Relaxed structures from a DFT study of these cases:
- MoOCl4 adsorbed on a full inhibitor layer of pyridine (bound by pyridine → C5H4N* + ½ H2; 4.7 per nm²) on bare W(110)
- the reaction MoOCl4 → MoOCl3* + Cl* at a full inhibitor layer of pyridine (bound by pyridine → C5H4N* + ½ H2; 4.7 per nm²) on bare W(110)
- MoOCl4 adsorbed on a full inhibitor layer of pyridine (bound by pyridine → C5H4N* + ½ H2; 4.7 per nm²), less one molecule per cell, on bare W(110)

They can include metastable forms and reference structures, such as a clean host or a free molecule. Learned potentials proposed many of the starting structures, and made any amorphous part.

A slab (C35Cl4H28MoN7OW84), relaxed in r2SCAN+rVV10 with the first 42 atoms held:
160
Lattice="12.9382 0 0 -5.9863 11.47 0 0 0 27.5" pbc="T T F"
W 3.862 0.273 6
W 11.586 0.819 6
W 6.373 1.365 6
W 1.159 1.912 6
W 8.883 2.458 6
W 3.669 3.004 6
W -1.545 3.55 6
W 6.179 4.096 6
W 0.965 4.643 6
W 8.69 5.189 6
W 3.476 5.735 6
W -1.738 6.281 6
W 5.986 6.827 6
W 0.772 7.374 6
W 8.497 7.92 6
W 3.283 8.466 6
W -1.931 9.012 6
W 5.793 9.558 6
W 0.579 10.104 6
W -4.635 10.651 6
W 3.09 11.197 6
W 0 0 8.235
W 7.724 0.546 8.235
W 2.51 1.092 8.235
W 10.235 1.639 8.235
W 5.021 2.185 8.235
W -0.193 2.731 8.235
W 7.531 3.277 8.235
W 2.317 3.823 8.235
W 10.042 4.37 8.235
W 4.828 4.916 8.235
W -0.386 5.462 8.235
W 7.338 6.008 8.235
W 2.124 6.554 8.235
W -3.09 7.101 8.235
W 4.635 7.647 8.235
W -0.579 8.193 8.235
W 7.145 8.739 8.235
W 1.931 9.285 8.235
W -3.283 9.832 8.235
W 4.441 10.378 8.235
W -0.772 10.924 8.235
W 3.274 8.477 10.449
W 5.801 9.547 10.44
W -4.632 10.625 10.444
W 3.856 0.271 10.474
W 11.575 0.814 10.487
W 6.368 1.364 10.487
W 1.162 1.897 10.469
W 8.871 2.455 10.477
W 3.685 3.037 10.468
W -1.545 3.54 10.484
W 6.205 4.104 10.482
W 0.974 4.625 10.453
W 8.709 5.187 10.464
W 3.479 5.75 10.497
W -1.739 6.28 10.469
W 5.997 6.825 10.49
W 0.771 7.381 10.468
W 8.498 7.925 10.468
W -1.912 9.006 10.463
W 0.575 10.114 10.478
W 3.098 11.191 10.461
W 2.498 1.094 12.575
W 5.046 2.184 12.646
W 2.285 3.781 12.633
W -0.37 5.448 12.598
W -3.127 7.124 12.644
W 6.921 11.464 12.638
W 7.818 0.528 12.696
W 10.26 1.679 12.7
W -0.187 2.785 12.681
W 7.546 3.266 12.661
W 9.98 4.399 12.673
W 4.842 4.889 12.749
W 7.274 6.006 12.706
W 2.145 6.562 12.669
W 4.647 7.703 12.656
W -0.58 8.214 12.654
W 7.125 8.753 12.695
W 1.89 9.26 12.674
W -3.262 9.86 12.712
W 4.453 10.379 12.667
W -0.837 10.895 12.672
C -1.321 6.611 14.177
N 5.508 0.82 14.33
C 6.748 1.552 14.297
N -2.519 5.826 14.328
C -0.263 1.155 14.433
C 3.501 4.515 14.436
N 11.509 1.933 14.472
N 2.353 5.306 14.457
C 2.396 10.272 14.548
C 6.039 6.045 14.555
N 4.983 6.954 14.602
C -3.941 9.412 14.711
N 3.748 10.562 14.68
N 7.655 9.125 14.754
H 0.061 7.915 15.22
C -0.87 7.358 15.318
H 3.865 0.189 15.43
C 4.823 0.682 15.525
C 7.215 2.066 15.549
C 1.518 5.247 15.549
H 0.618 5.833 15.482
H 1.431 0.496 15.585
C 0.515 1.077 15.622
H 8.168 2.583 15.562
C 11.164 2.595 15.628
H 4.693 3.157 15.566
H 10.28 3.215 15.564
C 3.781 3.731 15.58
H 8.968 5.125 15.629
C 9.829 5.77 15.573
H 0.559 10.057 15.627
H 3.462 7.865 15.67
C 1.62 10.256 15.72
H 7.16 4.669 15.764
C 6.409 5.445 15.777
C 4.319 7.206 15.756
H 5.934 8.837 15.837
C 6.991 9.034 15.911
C -3.276 9.542 15.94
H -2.21 9.714 15.933
C 4.286 10.848 15.878
H 5.34 11.087 15.888
C -1.494 7.262 16.529
C 5.333 1.108 16.709
C 6.563 1.817 16.725
C 2.986 3.75 16.697
C 1.816 4.525 16.67
C -2.632 6.434 16.659
C 0.088 1.646 16.794
C -1.083 2.433 16.793
C 5.819 5.792 16.976
C 4.732 6.674 16.956
C 2.18 10.513 16.961
C 3.535 10.83 17.038
C 7.616 9.184 17.135
C -3.954 9.432 17.145
H -1.103 7.784 17.396
H 1.133 4.559 17.51
H 4.782 0.933 17.625
H 3.26 3.182 17.579
O 8.742 3.868 17.619
H -3.137 6.331 17.61
H 0.651 1.516 17.711
H 6.977 2.15 17.666
H -1.432 2.924 17.693
H 6.153 5.349 17.907
H 4.2 6.925 17.865
H 1.571 10.504 17.858
H 7.046 9.084 18.049
H 4 11.087 17.981
H -3.423 9.526 18.087
Mo 8.841 3.956 19.28
Cl -1.884 4.597 19.72
Cl 8.264 6.178 19.776
Cl 9.48 1.793 19.901
Cl 6.691 3.399 20.023

A slab (C35Cl4H28MoN7OW84), relaxed in r2SCAN+rVV10 with the first 42 atoms held:
160
Lattice="12.9382 0 0 -5.9863 11.47 0 0 0 27.5" pbc="T T F"
W 3.862 0.273 6
W 11.586 0.819 6
W 6.373 1.365 6
W 1.159 1.912 6
W 8.883 2.458 6
W 3.669 3.004 6
W -1.545 3.55 6
W 6.179 4.096 6
W 0.965 4.643 6
W 8.69 5.189 6
W 3.476 5.735 6
W -1.738 6.281 6
W 5.986 6.827 6
W 0.772 7.374 6
W 8.497 7.92 6
W 3.283 8.466 6
W -1.931 9.012 6
W 5.793 9.558 6
W 0.579 10.104 6
W -4.635 10.651 6
W 3.09 11.197 6
W 0 0 8.235
W 7.724 0.546 8.235
W 2.51 1.092 8.235
W 10.235 1.639 8.235
W 5.021 2.185 8.235
W -0.193 2.731 8.235
W 7.531 3.277 8.235
W 2.317 3.823 8.235
W 10.042 4.37 8.235
W 4.828 4.916 8.235
W -0.386 5.462 8.235
W 7.338 6.008 8.235
W 2.124 6.554 8.235
W -3.09 7.101 8.235
W 4.635 7.647 8.235
W -0.579 8.193 8.235
W 7.145 8.739 8.235
W 1.931 9.285 8.235
W -3.283 9.832 8.235
W 4.441 10.378 8.235
W -0.772 10.924 8.235
W 3.274 8.477 10.449
W 5.801 9.546 10.438
W -4.632 10.624 10.445
W 3.856 0.271 10.474
W 11.576 0.813 10.487
W 6.367 1.364 10.487
W 1.161 1.898 10.47
W 8.87 2.455 10.478
W 3.684 3.038 10.469
W -1.545 3.54 10.485
W 6.205 4.104 10.484
W 0.972 4.626 10.458
W 8.71 5.186 10.464
W 3.479 5.75 10.498
W -1.738 6.28 10.473
W 5.997 6.824 10.492
W 0.771 7.382 10.468
W 8.499 7.924 10.47
W -1.913 9.007 10.465
W 0.576 10.114 10.478
W 3.098 11.192 10.461
W 2.497 1.092 12.576
W 5.046 2.182 12.646
W 2.286 3.781 12.635
W -0.367 5.448 12.603
W -3.128 7.126 12.648
W 6.922 11.46 12.639
W 7.817 0.528 12.696
W 10.262 1.676 12.703
W -0.186 2.783 12.681
W 7.547 3.265 12.662
W 9.985 4.395 12.669
W 7.278 6.004 12.706
W 2.148 6.565 12.67
W 4.647 7.702 12.654
W -0.581 8.212 12.651
W 7.129 8.753 12.696
W 1.889 9.261 12.675
W -3.263 9.861 12.713
W 4.455 10.377 12.663
W -0.836 10.895 12.671
W 4.842 4.891 12.753
C -1.325 6.638 14.179
N 5.507 0.816 14.328
C 6.746 1.552 14.296
N -2.496 5.812 14.322
C -0.256 1.148 14.435
C 3.493 4.517 14.436
N 11.512 1.919 14.476
N 2.351 5.316 14.458
C 6.051 6.046 14.557
N 4.987 6.947 14.596
C 2.391 10.274 14.55
C -3.933 9.398 14.713
N 3.745 10.552 14.676
N 7.665 9.105 14.759
H 0.032 7.951 15.24
C -0.88 7.364 15.335
H 3.862 0.181 15.425
C 4.817 0.679 15.522
C 7.206 2.07 15.55
H 0.624 5.86 15.487
H 1.441 0.494 15.584
C 0.523 1.071 15.623
H 8.158 2.587 15.567
C 11.163 2.574 15.635
H 4.677 3.151 15.565
H 10.273 3.186 15.575
C 3.769 3.731 15.578
H 9.018 5.05 15.619
C 1.517 5.263 15.552
C 9.86 5.72 15.57
H 0.555 10.079 15.636
C 4.316 7.198 15.747
H 3.456 7.853 15.653
C 1.619 10.269 15.725
H 7.181 4.688 15.778
C 6.42 5.454 15.783
H 5.951 8.805 15.85
C 7.007 9.006 15.919
C -3.263 9.522 15.938
H -2.197 9.7 15.928
C 4.291 10.83 15.872
H 5.349 11.055 15.877
C -1.495 7.232 16.546
C 5.321 1.111 16.706
C 6.549 1.825 16.723
C 2.974 3.753 16.696
C 1.809 4.537 16.67
C -2.615 6.377 16.666
C 0.094 1.635 16.798
C -1.082 2.414 16.799
C 4.725 6.672 16.949
C 5.818 5.798 16.977
C 2.184 10.524 16.964
C 3.545 10.823 17.035
C 7.637 9.15 17.141
C -3.934 9.404 17.147
H -1.113 7.748 17.42
H 1.126 4.573 17.511
H 4.767 0.938 17.62
H 3.244 3.182 17.577
O 8.747 3.846 17.631
H -3.112 6.248 17.616
H 0.658 1.505 17.714
H 6.958 2.161 17.666
H -1.434 2.899 17.701
H 6.152 5.36 17.911
H 4.186 6.924 17.854
H 1.579 10.527 17.862
H 4.016 11.075 17.976
H 7.072 9.043 18.057
H -3.398 9.494 18.086
Mo 8.834 3.921 19.294
Cl -1.886 4.517 19.763
Cl 8.294 6.154 19.789
Cl 9.426 1.739 19.898
Cl 6.671 3.401 20.024

A slab (C35Cl4H28MoN7OW84, net moment 1 μB), relaxed in r2SCAN+rVV10 with the first 42 atoms held:
160
Lattice="12.9382 0 0 -5.9863 11.47 0 0 0 27.5" pbc="T T F"
W 3.862 0.273 6
W 11.586 0.819 6
W 6.373 1.365 6
W 1.159 1.912 6
W 8.883 2.458 6
W 3.669 3.004 6
W -1.545 3.55 6
W 6.179 4.096 6
W 0.965 4.643 6
W 8.69 5.189 6
W 3.476 5.735 6
W -1.738 6.281 6
W 5.986 6.827 6
W 0.772 7.374 6
W 8.497 7.92 6
W 3.283 8.466 6
W -1.931 9.012 6
W 5.793 9.558 6
W 0.579 10.104 6
W -4.635 10.651 6
W 3.09 11.197 6
W 0 0 8.235
W 7.724 0.546 8.235
W 2.51 1.092 8.235
W 10.235 1.639 8.235
W 5.021 2.185 8.235
W -0.193 2.731 8.235
W 7.531 3.277 8.235
W 2.317 3.823 8.235
W 10.042 4.37 8.235
W 4.828 4.916 8.235
W -0.386 5.462 8.235
W 7.338 6.008 8.235
W 2.124 6.554 8.235
W -3.09 7.101 8.235
W 4.635 7.647 8.235
W -0.579 8.193 8.235
W 7.145 8.739 8.235
W 1.931 9.285 8.235
W -3.283 9.832 8.235
W 4.441 10.378 8.235
W -0.772 10.924 8.235
W 3.274 8.478 10.449
W 5.801 9.546 10.439
W -4.632 10.624 10.445
W 3.856 0.271 10.475
W 11.576 0.814 10.488
W 6.367 1.364 10.487
W 1.161 1.898 10.47
W 8.871 2.455 10.478
W 3.685 3.037 10.469
W -1.545 3.541 10.485
W 6.205 4.104 10.483
W 0.974 4.625 10.454
W 8.709 5.186 10.465
W 3.479 5.75 10.497
W -1.738 6.28 10.471
W 5.996 6.825 10.492
W 0.771 7.382 10.469
W 8.498 7.925 10.469
W -1.913 9.007 10.465
W 0.575 10.114 10.479
W 3.098 11.191 10.461
W 2.497 1.093 12.576
W 5.046 2.183 12.646
W 2.286 3.782 12.634
W -0.367 5.448 12.6
W -3.126 7.124 12.645
W 6.921 11.463 12.64
W 7.815 0.529 12.695
W 10.26 1.678 12.703
W -0.186 2.785 12.681
W 7.546 3.267 12.662
W 9.981 4.397 12.672
W 7.276 6.005 12.706
W 2.148 6.563 12.67
W 4.646 7.704 12.656
W -0.581 8.214 12.654
W 7.127 8.753 12.696
W 1.889 9.261 12.675
W -3.263 9.86 12.714
W 4.453 10.378 12.665
W -0.837 10.895 12.673
W 4.843 4.89 12.751
C -1.322 6.613 14.176
N 5.509 0.819 14.33
C 6.748 1.554 14.296
N -2.516 5.822 14.327
C -0.26 1.154 14.435
C 3.496 4.516 14.436
N 11.511 1.93 14.473
N 2.351 5.311 14.459
C 2.388 10.276 14.548
C 6.043 6.043 14.556
N 4.987 6.952 14.599
C -3.939 9.412 14.714
N 3.74 10.566 14.677
N 7.658 9.122 14.756
H 0.055 7.921 15.221
C -0.873 7.36 15.318
H 3.866 0.187 15.43
C 4.823 0.681 15.525
C 7.214 2.067 15.55
H 0.618 5.84 15.485
H 1.433 0.497 15.588
C 0.517 1.078 15.623
H 8.166 2.585 15.564
C 11.166 2.594 15.628
H 4.686 3.153 15.565
H 10.282 3.214 15.563
C 3.776 3.731 15.578
H 8.974 5.114 15.628
C 1.517 5.252 15.552
C 9.831 5.764 15.572
H 0.553 10.061 15.63
H 3.465 7.867 15.662
C 1.614 10.261 15.722
H 7.161 4.668 15.769
C 6.41 5.444 15.779
C 4.322 7.206 15.752
H 5.937 8.834 15.841
C 6.994 9.032 15.914
C -3.274 9.54 15.943
H -2.208 9.714 15.936
C 4.281 10.849 15.874
H 5.336 11.085 15.882
C -1.498 7.261 16.529
C 5.332 1.106 16.709
C 6.561 1.817 16.725
C 2.982 3.75 16.697
C 1.813 4.529 16.671
C -2.633 6.429 16.659
C 0.09 1.648 16.796
C -1.081 2.435 16.793
C 5.816 5.792 16.977
C 4.732 6.677 16.954
C 2.176 10.517 16.962
C 3.533 10.833 17.036
C 7.619 9.181 17.138
C -3.951 9.43 17.149
H -1.109 7.784 17.396
H 1.13 4.562 17.512
H 4.781 0.931 17.625
H 3.255 3.181 17.578
O 8.749 3.861 17.617
H -3.137 6.326 17.609
H 0.653 1.518 17.713
H 6.975 2.149 17.667
H -1.428 2.928 17.693
H 6.149 5.351 17.909
H 4.199 6.933 17.86
H 1.569 10.51 17.86
H 4 11.089 17.978
H 7.049 9.081 18.052
H -3.419 9.523 18.09
Mo 8.849 3.947 19.28
Cl -1.874 4.589 19.728
Cl 8.272 6.172 19.784
Cl 9.489 1.782 19.908
Cl 6.697 3.389 20.029

A slab (C35Cl4H28MoN7OW84), relaxed in r2SCAN+rVV10 with the first 42 atoms held:
160
Lattice="12.9382 0 0 -5.9863 11.47 0 0 0 27.5" pbc="T T F"
W 3.862 0.273 6
W 11.586 0.819 6
W 6.373 1.365 6
W 1.159 1.912 6
W 8.883 2.458 6
W 3.669 3.004 6
W -1.545 3.55 6
W 6.179 4.096 6
W 0.965 4.643 6
W 8.69 5.189 6
W 3.476 5.735 6
W -1.738 6.281 6
W 5.986 6.827 6
W 0.772 7.374 6
W 8.497 7.92 6
W 3.283 8.466 6
W -1.931 9.012 6
W 5.793 9.558 6
W 0.579 10.104 6
W -4.635 10.651 6
W 3.09 11.197 6
W 0 0 8.235
W 7.724 0.546 8.235
W 2.51 1.092 8.235
W 10.235 1.639 8.235
W 5.021 2.185 8.235
W -0.193 2.731 8.235
W 7.531 3.277 8.235
W 2.317 3.823 8.235
W 10.042 4.37 8.235
W 4.828 4.916 8.235
W -0.386 5.462 8.235
W 7.338 6.008 8.235
W 2.124 6.554 8.235
W -3.09 7.101 8.235
W 4.635 7.647 8.235
W -0.579 8.193 8.235
W 7.145 8.739 8.235
W 1.931 9.285 8.235
W -3.283 9.832 8.235
W 4.441 10.378 8.235
W -0.772 10.924 8.235
W 8.86 2.458 10.444
W 0.938 4.649 10.436
W 8.712 5.18 10.442
W 3.288 8.486 10.45
W 3.862 0.275 10.499
W 11.568 0.799 10.49
W 6.368 1.36 10.481
W 1.152 1.92 10.486
W 3.657 3.012 10.462
W -1.553 3.546 10.488
W 6.176 4.095 10.506
W 3.474 5.727 10.482
W -1.752 6.286 10.481
W 6 6.835 10.477
W 0.76 7.37 10.481
W 8.503 7.927 10.468
W -1.914 9.007 10.477
W 5.797 9.558 10.458
W 0.563 10.107 10.472
W -4.627 10.632 10.464
W 3.093 11.19 10.462
W 7.748 0.572 12.617
W -0.166 2.691 12.643
W 7.55 3.256 12.636
W 10.018 4.361 12.598
W 7.338 6.012 12.647
W 2.146 6.611 12.57
W 4.688 7.659 12.626
W 2.519 1.035 12.662
W 10.217 1.615 12.675
W 4.954 2.277 12.697
W 2.295 3.827 12.733
W 4.831 4.931 12.719
W -0.354 5.407 12.705
W -3.11 7.119 12.662
W -0.569 8.182 12.691
W 7.143 8.738 12.7
W 1.961 9.223 12.705
W -3.252 9.855 12.747
W 4.423 10.371 12.738
W -0.745 10.847 12.683
W 6.93 11.468 12.66
C 6.498 1.824 14.183
N -2.164 5.628 14.188
N 6.306 0.397 14.329
C -1.44 6.845 14.295
N 3.531 1.743 14.406
C -0.416 1.234 14.462
C 3.331 3.125 14.48
Cl 1.348 5.411 14.511
C 6.284 6.03 14.508
N 4.989 6.547 14.472
N 11.208 1.694 14.577
C 2.816 9.589 14.697
N 7.646 9.102 14.754
C -3.971 9.48 14.775
N 3.979 10.305 14.819
H 9.647 4.127 15.108
C 6.959 2.55 15.322
H 6.976 3.63 15.251
C 10.139 5.07 15.313
H -2.012 11.432 15.324
H 1.423 0.986 15.541
C 3.83 1.007 15.525
H 3.262 7.067 15.488
C 0.4 1.326 15.615
C 4.27 6.709 15.626
C 0.523 11.322 15.58
C -1.304 7.372 15.673
H -0.972 8.401 15.699
H 5.915 8.591 15.73
H 0.201 10.297 15.689
C 10.722 2.09 15.778
H 9.665 2.32 15.799
C 3.446 3.697 15.782
H 7.815 5.356 15.839
C 6.804 5.724 15.793
H 1.397 8.438 15.818
H 3.279 4.751 15.907
C 6.932 8.925 15.866
C 2.283 9.062 15.882
C -3.402 9.659 16.042
C 4.539 10.571 16.003
H 5.48 11.098 15.985
H -2.346 9.862 16.14
C 7.25 1.936 16.511
C -2.903 5.706 16.486
C 7.001 0.554 16.639
C -2.212 6.938 16.701
C 3.878 1.55 16.767
C -0.089 1.781 16.824
O -0.044 5.013 16.788
C 11.505 2.155 16.906
C 3.68 2.945 16.897
C 6.112 5.984 16.947
C 4.801 6.486 16.863
C 7.456 9.168 17.124
C 2.844 9.338 17.122
C -4.151 9.544 17.206
C 3.977 10.134 17.189
H 9.47 5.265 17.298
H 7.572 2.52 17.367
H -2.619 7.633 17.421
H 7.108 0.041 17.585
H 4.086 0.916 17.619
Mo -0.232 6.476 17.57
H 0.558 1.845 17.69
H 4.193 6.675 17.738
H 11.073 2.501 17.837
H 3.695 3.42 17.871
H 6.572 5.812 17.914
H 2.387 8.935 18.017
H 6.835 9.036 18.001
Cl -0.253 8.924 18.076
H 4.444 10.389 18.132
H -3.677 9.714 18.168
Cl 1.768 6.384 18.853
Cl -1.565 5.854 19.385

A slab (C35Cl4H28MoN7OW84), relaxed in r2SCAN+rVV10 with the first 42 atoms held:
160
Lattice="12.9382 0 0 -5.9863 11.47 0 0 0 27.5" pbc="T T F"
W 3.862 0.273 6
W 11.586 0.819 6
W 6.373 1.365 6
W 1.159 1.912 6
W 8.883 2.458 6
W 3.669 3.004 6
W -1.545 3.55 6
W 6.179 4.096 6
W 0.965 4.643 6
W 8.69 5.189 6
W 3.476 5.735 6
W -1.738 6.281 6
W 5.986 6.827 6
W 0.772 7.374 6
W 8.497 7.92 6
W 3.283 8.466 6
W -1.931 9.012 6
W 5.793 9.558 6
W 0.579 10.104 6
W -4.635 10.651 6
W 3.09 11.197 6
W 0 0 8.235
W 7.724 0.546 8.235
W 2.51 1.092 8.235
W 10.235 1.639 8.235
W 5.021 2.185 8.235
W -0.193 2.731 8.235
W 7.531 3.277 8.235
W 2.317 3.823 8.235
W 10.042 4.37 8.235
W 4.828 4.916 8.235
W -0.386 5.462 8.235
W 7.338 6.008 8.235
W 2.124 6.554 8.235
W -3.09 7.101 8.235
W 4.635 7.647 8.235
W -0.579 8.193 8.235
W 7.145 8.739 8.235
W 1.931 9.285 8.235
W -3.283 9.832 8.235
W 4.441 10.378 8.235
W -0.772 10.924 8.235
W 8.871 2.468 10.443
W 8.707 5.193 10.431
W -1.921 9.01 10.437
W 0.564 10.117 10.442
W -4.618 10.628 10.433
W 3.865 0.28 10.487
W 11.576 0.798 10.473
W 6.369 1.358 10.46
W 1.162 1.899 10.457
W 3.658 3.017 10.494
W -1.548 3.545 10.46
W 6.175 4.098 10.501
W 0.947 4.649 10.462
W 3.496 5.74 10.481
W -1.739 6.272 10.494
W 5.992 6.839 10.511
W 0.778 7.376 10.467
W 8.497 7.929 10.476
W 3.304 8.487 10.475
W 5.794 9.567 10.5
W 3.104 11.183 10.482
W 12.928 0.015 12.637
W 7.71 0.55 12.589
W 10.231 1.638 12.63
W -0.227 2.708 12.602
W 7.518 3.261 12.627
W 2.336 3.841 12.629
W 2.101 6.573 12.601
W -0.53 8.247 12.6
W 2.471 1.062 12.663
W 5.031 2.222 12.722
W 9.959 4.32 12.685
W -0.378 5.397 12.675
W 7.321 5.993 12.651
W -3.079 7.087 12.702
W 4.665 7.638 12.69
W 7.189 8.7 12.729
W 1.935 9.324 12.668
W -3.244 9.861 12.694
W -0.783 10.918 12.661
W 4.761 4.898 12.797
W 4.459 10.367 12.877
C 6.736 1.93 14.229
N 2.785 2.566 14.244
N 6.113 0.637 14.284
C 3.936 3.388 14.399
C 12.017 0.288 14.531
N 10.684 0.692 14.497
N 5.057 6.444 14.536
Cl 0.392 6.872 14.473
C 6.378 5.979 14.556
C -2.872 6.066 14.616
C -3.859 9.513 14.718
Cl -0.149 3.795 14.76
N 9.879 4.72 14.769
N 7.854 8.911 14.813
C 2.39 9.299 14.77
N 3.734 9.555 14.834
H 1.202 1.571 15.107
C 2.228 1.85 15.258
H 7.564 3.505 15.431
C 6.048 0.005 15.517
H 8.919 1.002 15.514
C 7.151 2.507 15.47
H -0.392 10.496 15.472
H 3.313 6.873 15.572
C 9.975 0.845 15.651
C 4.346 6.576 15.689
H -2.191 7.818 15.655
C 12.612 0.166 15.818
C 4.266 3.527 15.828
C 6.936 5.702 15.833
C -2.444 6.774 15.757
H 9.927 3.032 15.933
C 10.038 4.103 15.943
H 7.967 5.391 15.886
C -3.22 9.88 15.914
H -2.287 10.422 15.851
H -5.295 11.281 15.878
H 5.129 4.128 16.048
H 6.385 8.105 15.989
C 7.342 8.589 16.003
H 0.662 8.857 15.964
C 1.723 9.06 15.978
C 4.376 9.527 16.001
H 5.422 9.758 15.959
C 2.919 1.611 16.468
C 6.543 0.531 16.662
C 7.099 1.836 16.652
C 4.104 2.374 16.673
C 10.572 0.837 16.877
C 4.909 6.367 16.923
C 11.939 0.508 16.961
C 6.235 5.919 16.995
C -2.349 6.158 16.992
H 2.632 0.784 17.102
C 10.34 4.792 17.101
Cl 1.685 5.686 17.086
C 7.974 8.878 17.201
C 2.389 9.029 17.195
C 3.75 9.267 17.208
C -3.761 9.571 17.153
H 4.826 2.109 17.431
H 7.465 2.294 17.564
Mo 2.645 3.599 17.568
H 0.498 11.419 17.573
H 9.98 1.035 17.762
H 4.303 6.514 17.805
H 12.433 0.461 17.922
H -2.052 6.733 17.862
H 10.453 4.259 18.036
H 6.707 5.748 17.957
H 7.513 8.582 18.135
H 1.851 8.806 18.109
H 4.336 9.253 18.118
H -3.248 9.855 18.066
Cl 0.519 2.901 18.31
O 3.494 3.839 18.988

A slab (C30Cl4H24MoN6OW84), relaxed in r2SCAN+rVV10 with the first 42 atoms held:
150
Lattice="12.9382 0 0 -5.9863 11.47 0 0 0 27.5" pbc="T T F"
W 3.862 0.273 6
W 11.586 0.819 6
W 6.373 1.365 6
W 1.159 1.912 6
W 8.883 2.458 6
W 3.669 3.004 6
W -1.545 3.55 6
W 6.179 4.096 6
W 0.965 4.643 6
W 8.69 5.189 6
W 3.476 5.735 6
W -1.738 6.281 6
W 5.986 6.827 6
W 0.772 7.374 6
W 8.497 7.92 6
W 3.283 8.466 6
W -1.931 9.012 6
W 5.793 9.558 6
W 0.579 10.104 6
W -4.635 10.651 6
W 3.09 11.197 6
W 0 0 8.235
W 7.724 0.546 8.235
W 2.51 1.092 8.235
W 10.235 1.639 8.235
W 5.021 2.185 8.235
W -0.193 2.731 8.235
W 7.531 3.277 8.235
W 2.317 3.823 8.235
W 10.042 4.37 8.235
W 4.828 4.916 8.235
W -0.386 5.462 8.235
W 7.338 6.008 8.235
W 2.124 6.554 8.235
W -3.09 7.101 8.235
W 4.635 7.647 8.235
W -0.579 8.193 8.235
W 7.145 8.739 8.235
W 1.931 9.285 8.235
W -3.283 9.832 8.235
W 4.441 10.378 8.235
W -0.772 10.924 8.235
W 3.674 3.028 10.448
W 6.201 4.086 10.446
W 0.981 4.631 10.439
W -1.908 9.005 10.443
W 3.854 0.269 10.468
W 11.582 0.818 10.498
W 6.375 1.356 10.456
W 1.149 1.899 10.481
W 8.882 2.454 10.479
W -1.543 3.55 10.481
W 8.7 5.196 10.467
W 3.483 5.745 10.503
W -1.741 6.285 10.452
W 5.984 6.831 10.529
W 0.758 7.376 10.457
W 8.49 7.945 10.473
W 3.28 8.461 10.469
W 5.813 9.538 10.535
W 0.571 10.116 10.47
W -4.65 10.625 10.482
W 3.106 11.18 10.458
W 2.518 1.12 12.564
W 5.056 2.17 12.598
W 7.569 3.238 12.623
W 9.991 4.409 12.649
W -0.357 5.474 12.612
W 7.374 6.011 12.589
W 2.072 6.629 12.648
W -3.1 7.119 12.637
W -0.607 8.227 12.642
W 7.794 0.534 12.682
W 10.267 1.692 12.685
W -0.147 2.802 12.665
W 2.311 3.81 12.66
W 4.898 4.789 12.698
W 1.853 9.287 12.66
W -3.272 9.85 12.669
W 4.363 10.42 12.664
W -0.846 10.919 12.682
W 4.557 7.674 12.826
W 6.927 11.459 12.79
W 7.071 8.752 12.857
N 3.428 4.938 14.211
C -1.294 6.52 14.219
N 5.464 0.86 14.331
C 6.714 1.574 14.262
C -0.316 1.403 14.442
N 11.428 2.148 14.424
N -2.554 5.837 14.363
C 3.471 6.392 14.354
O 5.811 7.982 14.384
C 2.195 10.409 14.48
C -4.056 9.951 14.619
N 7.501 10.045 14.595
N 3.482 10.938 14.62
Cl 6.369 5.177 14.692
C 2.718 4.135 15.079
H 3.104 3.134 15.218
H 0.106 7.824 15.217
C -0.854 7.327 15.315
H 3.706 0.536 15.395
C 4.653 1.06 15.436
C 7.135 2.264 15.441
H 8.132 2.69 15.445
H 10.139 3.453 15.401
C 2.625 6.948 15.398
H 2.39 8.004 15.37
C 11.053 2.891 15.523
H 0.358 9.992 15.509
H 1.411 0.961 15.646
C 0.457 1.476 15.635
H 8.824 5.318 15.645
C 9.75 5.875 15.582
H 5.715 10.074 15.639
C 1.354 10.404 15.623
C 6.785 10.109 15.75
C 9.835 0.027 15.801
H 10.837 0.414 15.863
Mo 4.954 7.027 15.859
H -2.348 9.817 15.908
C -3.423 9.943 15.882
C 1.87 4.728 16.044
C 1.826 6.079 16.204
C 5.043 1.796 16.515
C 6.329 2.384 16.54
C -1.533 7.348 16.505
C -2.704 6.576 16.649
C -1.195 2.855 16.694
H 1.318 4.077 16.702
C 0.005 2.111 16.76
C 1.757 10.935 16.822
C 9.012 0.054 16.896
H 1.219 6.516 16.986
Cl 7.093 7.185 16.967
C -4.151 10.1 17.038
C 7.389 10.191 16.972
H 4.363 1.913 17.35
Cl 4.65 5.217 17.314
H -1.149 7.919 17.344
H 6.659 2.937 17.41
Cl 4.187 8.646 17.359
H -1.565 3.416 17.543
H -3.263 6.562 17.573
H 0.58 2.076 17.678
H 1.104 10.921 17.686
H 9.379 0.494 17.814
H 6.774 10.243 17.859
H -3.652 10.11 18.002
